Relaxed structures from a DFT study of randomly placed Mo vacancies in MoSi2 (I4/mmm); 12.2 per 100 lattice sites, or 37% of the Mo sites

They can include metastable forms, forms that only their symmetry keeps from distorting, and reference structures, such as a clean host or a free molecule. Many lattices were held, and may come from another functional. Learned potentials proposed many of the starting structures, and made any amorphous part.

A periodic cell (40 Mo and 126 Si atoms), relaxed in PBEsol with the lattice free:
166
Lattice="-11.0343 4.6905 3.975 6.2341 9.2745 7.8754 1.5717 7.7298 -11.8302" pbc="T T T"
Si -0.113 9.033 -10.513
Si -1.627 10.772 -9.158
Si 1.541 10.78 -9.195
Si -2.048 8.142 -8.821
Si 2.07 8.208 -8.741
Mo -0.011 9.231 -7.853
Mo 0.013 12.339 -7.857
Mo 3.118 12.324 -7.913
Mo -6.321 12.387 -7.871
Mo -3.126 12.393 -7.868
Si 1.289 7.164 -6.624
Si -1.362 7.39 -6.567
Si -4.422 8.078 -6.63
Si -4.675 10.73 -6.623
Si 1.723 10.702 -6.621
Si -1.559 10.826 -6.56
Si -8.363 11.268 -6.559
Si 4.67 13.839 -6.547
Si -4.678 13.942 -6.54
Si 1.564 13.903 -6.542
Si -6.356 9.147 -5.334
Si -6.204 12.325 -5.281
Si 0.109 9.188 -5.239
Si 3.098 9.211 -5.181
Si -3.036 9.28 -5.185
Si 0.327 12.067 -5.162
Si -3.021 12.459 -5.207
Si -6.344 15.427 -5.205
Si -3.076 15.434 -5.154
Si -0.094 15.51 -5.185
Si 3.317 15.495 -5.151
Si -0.066 5.748 -5.132
Si 3.206 12.403 -5.11
Mo 1.579 7.507 -4.015
Mo -1.531 7.608 -3.966
Mo -4.681 7.745 -3.972
Mo -7.814 10.83 -4.008
Mo -4.664 10.811 -3.971
Mo -1.512 10.77 -3.937
Mo -4.695 13.929 -3.929
Mo 1.588 14.026 -3.95
Mo -4.777 17.024 -3.852
Mo -1.676 17.123 -3.848
Si -9.418 9.2 -2.959
Si 6.497 15.949 -2.985
Si -0.33 12.759 -2.867
Si -6.325 9.192 -2.81
Si 3.116 9.264 -2.841
Si -6.521 15.29 -2.765
Si -0.025 3.308 -2.69
Si -0.066 5.925 -2.674
Si 0.302 9.374 -2.66
Si -0.19 15.446 -2.744
Si 0.171 18.411 -2.673
Si -3.115 6.146 -2.627
Si -6.367 6.375 -2.624
Si -3.08 9.233 -2.631
Si -6.322 12.412 -2.62
Si -3.138 12.373 -2.618
Si -3.077 15.451 -2.577
Si 3.55 12.997 -2.521
Si 2.395 16.02 -2.546
Si 1.579 7.467 -1.475
Si 5.082 14.501 -1.486
Si -1.515 10.846 -1.351
Si 1.44 13.76 -1.386
Si -4.767 4.714 -1.282
Si -4.707 7.822 -1.267
Si -1.391 7.833 -1.309
Si -7.814 10.628 -1.331
Si -4.775 10.738 -1.312
Si -4.718 13.948 -1.257
Si -1.404 19.931 -1.291
Si -1.642 4.621 -1.202
Si 1.564 4.608 -1.203
Si -7.916 8.094 -1.207
Si 4.259 10.654 -1.231
Si -1.586 14.047 -1.212
Si -4.989 16.435 -1.233
Si 0.927 11.207 -1.116
Si -1.625 17.53 -1.134
Si 0.764 16.688 -0.88
Mo 6.137 12.38 -0.203
Mo -3.185 3.031 0.049
Mo -0.037 3.066 0.038
Mo -3.145 6.227 0.044
Mo -0.01 6.169 0.031
Mo -6.312 6.316 0.031
Mo -3.067 9.335 0.018
Mo -6.307 12.28 0.009
Mo 2.903 12.325 0.024
Mo -3.134 12.401 0.008
Mo 2.939 15.471 -0.044
Si 4.627 13.968 0.949
Si -1.305 10.879 1.074
Si -1.45 7.85 1.212
Si 1.491 7.942 1.24
Si -5.197 16.4 1.181
Si -1.709 16.939 1.165
Si -4.695 4.717 1.349
Si -7.906 4.761 1.327
Si -4.713 7.872 1.324
Si -7.88 7.983 1.307
Si 1.418 10.503 1.275
Si -7.82 10.582 1.276
Si -4.737 10.784 1.331
Si 4.561 10.806 1.25
Si -1.273 13.686 1.269
Si 1.228 13.897 1.304
Si -4.741 13.988 1.265
Si -1.619 4.613 1.354
Si 1.556 4.656 1.357
Si 6.125 12.568 2.523
Si -3.101 18.413 2.466
Si -9.522 6.25 2.65
Si -3.21 12.425 2.639
Si -6.375 12.466 2.629
Si 2.993 12.452 2.602
Si 3.006 15.4 2.607
Si -3.171 15.605 2.585
Si -6.272 3.158 2.663
Si 3.116 6.214 2.653
Si -6.299 6.261 2.653
Si -3.019 6.343 2.697
Si -0.077 6.272 2.685
Si 3.088 9.299 2.661
Si -0.169 15.61 2.652
Si -6.27 9.332 2.785
Si -2.926 9.405 2.793
Si -0.226 12.189 2.864
Si -0.406 9.193 3.051
Mo 4.656 10.944 3.887
Mo -4.793 14.025 3.946
Mo 1.532 7.728 3.977
Mo -7.87 7.764 4.027
Mo -4.681 7.782 3.997
Mo 4.665 7.788 3.981
Mo 1.463 10.801 3.965
Mo -7.886 10.907 4.008
Mo -4.736 10.897 4.006
Mo 1.433 13.944 3.97
Mo -1.659 14.02 3.953
Si -9.535 6.147 5.132
Si -2.989 6.295 5.226
Si 3.113 9.384 5.171
Si 3.088 12.462 5.217
Si -6.404 12.552 5.232
Si -3.21 15.696 5.204
Si -6.294 9.305 5.345
Si -3.161 12.409 5.265
Si -0.122 12.393 5.314
Si -3.218 9.392 5.368
Si 0.015 9.164 5.491
Si 4.713 10.818 6.537
Si 4.282 7.907 6.622
Si 1.502 10.809 6.563
Si -4.832 10.925 6.636
Si -4.732 14.043 6.585
Si -1.667 14.054 6.598
Si -1.61 10.844 6.669
Mo -0.061 12.436 7.932
Mo -3.212 12.462 7.925
Mo -3.232 15.659 7.886
Si 1.456 10.643 9.004
Si -4.786 14.015 9.2
Si -4.859 10.967 9.296

A periodic cell (40 Mo and 126 Si atoms), relaxed in PBEsol with the lattice free:
166
Lattice="-10.8129 4.7281 3.9656 6.1839 9.4682 7.9314 -1.5417 7.8471 -11.8468" pbc="T T T"
Si -7.772 10.929 -9.107
Si -1.114 7.523 -8.899
Si -1.927 10.668 -8.881
Mo -6.134 9.44 -7.866
Mo 0.082 9.547 -7.867
Mo -6.204 12.564 -7.877
Si -10.861 11.115 -6.692
Si -11.079 14.001 -6.657
Si -4.518 7.924 -6.621
Si -1.535 7.961 -6.583
Si -4.561 11.024 -6.601
Si -7.781 11.008 -6.545
Si -1.437 11.164 -6.546
Si 2.031 13.947 -6.473
Si -3.025 6.281 -5.265
Si -6.168 9.424 -5.26
Si 0.092 9.489 -5.267
Si 0.145 6.253 -5.191
Si -9.381 9.468 -5.217
Si -3.049 9.457 -5.23
Si -6.216 12.599 -5.236
Si -3.11 12.66 -5.247
Si 0.132 12.66 -5.224
Si -9.005 12.894 -5.202
Si -0.013 15.839 -5.059
Mo -1.491 4.682 -3.962
Mo -7.744 7.844 -3.958
Mo -4.598 7.844 -3.955
Mo -1.472 7.88 -3.985
Mo -7.735 10.99 -3.96
Mo -4.624 11.003 -3.947
Mo 1.616 11.023 -3.891
Mo -1.496 11.057 -3.935
Mo -4.693 14.175 -3.908
Mo -1.551 14.194 -3.898
Mo 1.6 14.241 -3.91
Si -6.45 15.723 -2.836
Si -6.2 6.304 -2.68
Si -9.397 9.525 -2.734
Si -9.051 12.784 -2.651
Si -8.999 15.808 -2.719
Si -2.951 6.306 -2.648
Si 0.146 6.254 -2.643
Si -6.172 9.401 -2.632
Si -3.051 9.406 -2.622
Si 0.05 9.39 -2.604
Si -6.268 12.622 -2.646
Si -3.084 12.567 -2.637
Si 0.043 12.613 -2.584
Si 3.133 12.603 -2.555
Si -3.099 15.79 -2.613
Si -0.012 15.815 -2.592
Si 3.222 15.88 -2.582
Si -3.081 18.791 -2.601
Si 0.082 18.945 -2.522
Si -1.302 4.535 -1.304
Si -4.641 7.715 -1.262
Si -10.763 7.844 -1.323
Si -1.45 7.775 -1.271
Si -7.833 7.852 -1.315
Si -7.779 10.94 -1.312
Si -4.615 11.014 -1.293
Si 1.569 14.224 -1.298
Si -4.763 17.251 -1.272
Si -4.475 5.109 -1.169
Si -1.386 10.86 -1.226
Si 1.586 10.945 -1.249
Si -4.547 14.019 -1.242
Si -1.614 14.092 -1.239
Si -7.58 14.229 -1.183
Si -1.541 17.329 -1.237
Si 1.687 17.409 -1.221
Si 1.896 8.458 -1.029
Si -7.491 17.155 -1.04
Si 1.163 4.547 -0.938
Mo -9.313 6.165 -0.067
Mo -3.063 3.24 0.018
Mo -6.225 9.371 -0.023
Mo -3.109 9.367 -0.014
Mo -6.188 12.479 0.038
Mo -9.203 12.621 0.027
Mo 0.019 12.601 0.022
Mo 3.107 12.589 0.014
Mo -3.128 15.727 0.034
Mo 0.01 15.759 0.038
Mo 3.141 15.725 0.057
Mo -6.149 18.938 0.082
Mo -3.103 18.863 0.072
Si -1.246 1.648 1.1
Si -10.688 7.888 1.124
Si -1.903 5.195 1.192
Si -1.529 7.643 1.245
Si -4.683 7.765 1.236
Si -8.09 10.655 1.189
Si -1.913 11.278 1.162
Si -5.004 4.44 1.258
Si -7.599 4.729 1.254
Si -8.01 7.949 1.262
Si -4.608 11.033 1.324
Si 1.546 11.043 1.287
Si -4.542 13.951 1.25
Si -1.539 14.096 1.323
Si -7.43 14.277 1.264
Si -4.714 17.232 1.346
Si 1.319 8.687 1.383
Si 1.565 14.161 1.352
Si 4.681 14.151 1.363
Si -1.574 17.304 1.367
Si 0.387 4.792 1.723
Si 3.603 8.771 2.518
Si -2.994 3.231 2.647
Si -9.518 6.082 2.581
Si -6.742 11.935 2.642
Si 0.022 15.762 2.648
Si -6.113 6.334 2.666
Si -6.101 9.258 2.679
Si -3.265 9.282 2.682
Si 2.96 12.488 2.723
Si -3.148 15.652 2.686
Si -6.097 18.904 2.728
Si -3.276 6.445 2.807
Si -0.615 9.942 2.775
Si 0.126 12.417 2.751
Si -3.208 12.648 2.799
Si 0.486 6.918 2.865
Si -6.037 15.383 2.989
Mo -7.829 7.752 3.812
Mo -7.756 4.729 3.919
Mo 4.559 10.896 3.9
Mo -1.475 14.11 3.943
Mo -1.503 4.824 3.984
Mo 1.722 4.942 4.037
Mo -1.555 7.881 3.991
Mo -4.695 10.986 3.955
Mo 1.596 14.231 3.984
Mo -4.637 17.269 3.997
Si -5.685 13.305 4.558
Si 0.335 9.203 5.029
Si -6.162 6.445 5.151
Si -6.396 9.473 5.184
Si -2.588 12.125 5.245
Si -3.152 15.592 5.204
Si -3.222 6.421 5.314
Si 0.075 6.391 5.311
Si -3.246 9.384 5.268
Si 2.668 9.889 5.307
Si 3.059 12.575 5.321
Si -6.236 15.804 5.356
Si 0.208 12.911 5.531
Si -8.386 8.108 6.194
Si -1.544 7.931 6.631
Si -4.851 8.016 6.583
Si 4.862 11.038 6.572
Si -4.699 11.157 6.556
Si -4.629 13.965 6.625
Si -1.564 14.146 6.577
Si 4.704 8.027 6.718
Si -1.249 10.693 6.695
Si -7.178 11.075 6.878
Si 1.272 11.198 6.862
Mo -3.137 9.455 7.925
Mo -3.004 12.523 7.915
Mo 3.142 9.588 7.969
Si -4.792 13.931 9.071
Si -4.729 11.022 9.202
Si -3.092 12.625 10.537

A periodic cell (40 Mo and 126 Si atoms), relaxed in PBEsol with the lattice free:
166
Lattice="-4.7282 -4.5482 11.8723 -9.5235 9.2171 0.0234 -6.2857 -9.1753 -7.9403" pbc="T T T"
Si -8.012 -7.754 -6.692
Si -10.954 -4.381 -6.574
Si -14.237 -1.527 -6.619
Si -9.435 -5.996 -5.27
Si -12.574 -0.127 -5.341
Si -15.842 -0.038 -5.28
Si -6.277 -6.175 -5.161
Si -12.663 -2.866 -5.242
Si -9.449 -2.723 -5.087
Mo -11.025 -7.585 -3.966
Mo -7.878 -4.49 -3.957
Mo -14.22 1.453 -3.999
Mo -11.002 1.486 -3.979
Mo -7.883 -7.657 -3.931
Mo -4.735 -4.623 -3.949
Mo -14.234 -4.519 -3.936
Mo -11.046 -4.46 -3.91
Si -12.512 -0.29 -2.909
Si -15.576 -0.36 -2.838
Si -9.282 3.269 -2.815
Si -9.474 -9.123 -2.714
Si -12.691 -6.101 -2.657
Si -15.818 -2.958 -2.721
Si -9.474 -0.123 -2.667
Si -6.31 -6.204 -2.635
Si -9.438 -6.067 -2.616
Si -3.175 -3.137 -2.572
Si -6.312 -2.992 -2.635
Si -12.66 -2.832 -2.642
Si -9.548 -2.783 -2.632
Si -6.368 -0.017 -2.642
Si -12.667 2.974 -2.648
Si -8.173 -10.554 -1.376
Si -7.967 -4.502 -1.361
Si -7.372 -8.118 -1.303
Si -4.818 -4.7 -1.296
Si -11.082 -4.53 -1.314
Si -14.296 -4.403 -1.277
Si -4.66 1.514 -1.261
Si -7.851 1.616 -1.312
Si -10.677 1.891 -1.339
Si -11.026 4.562 -1.293
Si -10.957 -7.489 -1.226
Si -7.847 -1.518 -1.248
Si -1.687 -1.487 -1.245
Si -4.618 -1.428 -1.223
Si -14.283 1.405 -1.216
Si -11.154 -1.315 -1.147
Si -13.975 -1.017 -1.05
Si -8.079 4.415 -1.073
Mo -12.649 3.051 -0.083
Mo -12.532 -9.07 0.004
Mo -15.79 -6.062 0.022
Mo -12.683 -6.04 0.037
Mo -6.337 -3.155 0.024
Mo -3.189 -3.139 0.017
Mo -9.513 -2.993 0.022
Mo -12.673 -2.929 0.028
Mo -9.377 0.047 0.018
Mo -6.28 0.009 0.035
Mo -0.015 -0.013 0.029
Mo -6.247 3.106 0.044
Mo -6.425 6.129 -0.013
Mo -9.548 6.11 0.055
Si -8.472 -7.14 0.571
Si -11.462 1.098 0.838
Si -14.452 -7.852 1.095
Si -17.557 -4.65 1.249
Si -8.03 -4.693 1.239
Si -11.075 -4.557 1.192
Si -17.171 -1.458 1.195
Si -7.952 1.722 1.22
Si -10.856 -10.428 1.269
Si -4.828 -4.768 1.271
Si -14.291 -4.424 1.298
Si -14.541 -1.621 1.27
Si -4.715 -1.532 1.32
Si -1.723 -1.547 1.298
Si -4.65 1.519 1.299
Si -11.075 4.536 1.338
Si -7.838 -1.555 1.379
Si -11.118 -1.386 1.364
Si -14.37 1.947 1.395
Si -7.979 4.528 1.403
Si -10.859 -7.242 1.473
Si -9.082 -8.999 2.249
Si -6.907 -6.609 2.487
Si -13.163 -6.408 2.616
Si -15.864 -6.113 2.597
Si -12.829 0.233 2.638
Si -9.461 0.189 2.599
Si -12.206 2.61 2.569
Si -12.758 -8.803 2.682
Si -3.355 -3.375 2.708
Si -6.226 -3.215 2.692
Si -15.889 -2.985 2.711
Si -12.608 -2.994 2.662
Si -9.515 -3.025 2.665
Si -19.039 -2.82 2.692
Si -3.178 0.005 2.68
Si -6.424 0.162 2.675
Si -15.824 0.25 2.69
Si -6.281 3.113 2.677
Si -9.567 6.127 2.685
Si -9.406 2.779 2.868
Si -10.227 -5.532 3.227
Mo -7.92 -4.666 3.947
Mo -17.401 -4.492 3.945
Mo -14.228 -4.511 3.945
Mo -1.661 -1.623 3.92
Mo -4.744 -1.535 3.949
Mo -14.268 -1.378 3.906
Mo -11.056 -1.441 3.932
Mo -14.132 -10.541 3.963
Mo -7.893 -1.477 3.972
Mo -17.399 -1.343 3.992
Mo -11.134 4.397 4.008
Si -12.083 -5.678 4.808
Si -9.328 0.375 4.983
Si -15.678 -6.217 5.103
Si -12.616 0.168 5.105
Si -12.182 -9.398 5.189
Si -9.608 -8.998 5.166
Si -9.197 -6.507 5.244
Si -6.495 -6.359 5.216
Si -3.287 -3.306 5.236
Si -12.584 -2.992 5.236
Si -6.223 -3.128 5.252
Si -15.778 -2.986 5.305
Si -9.533 -2.981 5.265
Si -18.981 -2.936 5.258
Si -6.312 0.08 5.267
Si -15.791 0.256 5.251
Si -12.196 2.48 5.436
Si -9.462 3.042 5.371
Si -11.279 -7.359 6.593
Si -14.114 -4.703 6.596
Si -7.883 -4.53 6.605
Si -7.844 -1.461 6.608
Si -17.369 -1.442 6.585
Si -14.142 -1.386 6.562
Si -4.677 -1.439 6.645
Si -11.083 -1.273 6.588
Si -14.196 1.88 6.616
Si -4.732 -4.646 6.701
Si -11.069 -4.544 6.707
Si -7.899 1.539 6.656
Si -10.856 4.884 6.706
Si -7.87 -7.674 6.768
Si -10.737 1.14 6.899
Mo -9.462 -6.047 7.934
Mo -6.271 -3 7.933
Mo -3.166 -3.031 7.924
Mo -12.583 -2.944 7.902
Mo -9.469 -2.919 7.903
Mo -15.728 0.091 7.894
Mo -6.353 -6.084 8.009
Si -4.697 -4.591 9.237
Si -7.867 -4.458 9.24
Si -10.946 -1.291 9.231
Si -11.505 1.425 9.221
Si -14.139 1.631 9.24
Si -7.845 -1.449 9.254
Si -5.999 -2.717 10.614
Si -12.703 3.147 10.636
Si -9.458 0.177 10.69
